Relaxed crystal structures

LiTi4N4 (I4/m), relaxed in r2SCAN:
{"group": "I4/m", "cell": {"a": 6.759, "c": 4.144}, "sites": [["Li", "2a", 0, 0, 0], ["Ti", "8h", 0.1813, 0.3811, 0], ["N", "8h", 0.1059, 0.6936, 0]]}

LiTi3N4 (Cmmm), relaxed in r2SCAN:
{"group": "Cmmm", "cell": {"a": 5.987, "b": 8.313, "c": 2.979}, "sites": [["Li", "2a", 0, 0, 0], ["Ti", "2b", 0.5, 0, 0], ["Ti", "4f", 0.25, 0.25, 0.5], ["N", "4h", 0.2647, 0, 0.5], ["N", "4i", 0, 0.2528, 0]]}

HfTiN2 (P4/mmm), relaxed in r2SCAN:
{"group": "P4/mmm", "cell": {"a": 3.116, "c": 4.395}, "sites": [["Hf", "1a", 0, 0, 0], ["Ti", "1d", 0.5, 0.5, 0.5], ["N", "1b", 0, 0, 0.5], ["N", "1c", 0.5, 0.5, 0]]}
